Relaxed structures: In0.9375Al0.0625P/In0.75Al0.25As0.4375P0.5625 on InP(001)

Each layer is strained to the substrate's lattice, and an alloy is one quasirandom cell.

A superlattice of the two layers (Al7As11In41P37), relaxed in r2SCAN:
96
Lattice="8.3226 0 0 0 8.3226 0 0 0 34.989" pbc="T T T"
In 0.009 4.165 0.718
In 4.155 4.191 0.707
In 0 8.314 0.705
In 4.164 8.29 0.694
P 2.086 4.164 2.193
P 6.239 4.17 2.169
P 2.086 8.318 2.174
P 6.24 8.312 2.166
In 6.236 2.079 3.628
In 2.081 6.246 3.647
In 6.243 6.242 3.638
In 2.088 2.076 3.664
P 4.183 2.079 5.133
P 8.303 2.079 5.12
P 4.166 6.244 5.1
P 8.319 6.244 5.098
In 4.187 4.18 6.581
In 8.298 4.177 6.577
In 4.187 8.304 6.585
In 8.298 8.307 6.58
P 2.08 0 8.005
P 2.08 4.162 8.002
P 6.243 4.267 8.1
P 6.244 8.218 8.102
In 2.08 2.082 9.455
In 6.243 2.082 9.454
In 2.08 6.242 9.459
Al 6.243 6.243 9.46
P 4.266 6.243 10.82
P 8.219 6.243 10.82
P 0 2.082 10.907
P 4.162 2.082 10.906
In 4.183 4.181 12.333
In 8.301 4.183 12.334
In 4.179 8.305 12.334
In 8.305 8.304 12.333
P 6.242 0.01 13.819
P 2.082 4.172 13.778
P 6.241 4.156 13.825
P 2.081 8.317 13.787
In 2.074 2.089 15.265
In 6.25 2.079 15.298
In 2.081 6.24 15.253
In 6.241 6.248 15.263
P 0.002 6.242 16.709
P 4.159 6.248 16.721
P 0.007 2.089 16.772
P 4.155 2.082 16.757
In 4.189 4.183 18.202
In 8.294 4.199 18.218
In 0.005 8.296 18.203
In 4.157 8.309 18.214
P 6.236 4.257 19.711
As 2.086 4.242 19.751
As 2.069 8.244 19.8
As 6.253 8.241 19.779
Al 6.215 6.172 21.113
In 6.265 2.158 21.163
Al 2.107 6.22 21.178
In 2.048 2.103 21.259
P 4.181 6.215 22.398
As 8.302 6.117 22.501
P 4.195 2.091 22.611
P 8.277 2.195 22.726
In 4.233 8.259 23.94
In 4.182 4.211 23.994
In 8.249 8.296 24
Al 8.295 4.172 24.053
P 1.993 4.17 25.339
As 2.1 0 25.432
P 6.321 4.267 25.434
P 6.218 8.213 25.528
Al 6.211 6.216 26.83
In 6.22 2.101 26.852
In 2.106 2.157 26.9
In 2.103 6.175 26.888
P 4.281 6.201 28.229
As 8.2 6.222 28.267
P 4.181 2.114 28.372
As 8.308 2.101 28.429
In 4.193 8.275 29.737
In 4.237 4.206 29.826
In 8.254 4.226 29.938
In 8.305 8.26 29.878
As 2.118 4.271 31.37
P 6.207 4.262 31.441
As 2.13 8.209 31.357
As 6.202 8.226 31.412
In 2.095 2.077 32.813
In 6.227 2.117 32.828
Al 2.154 6.24 32.813
Al 6.173 6.203 32.804
As 0.003 6.238 34.084
P 4.164 6.233 34.134
P 0.005 2.081 34.257
P 4.156 2.084 34.287
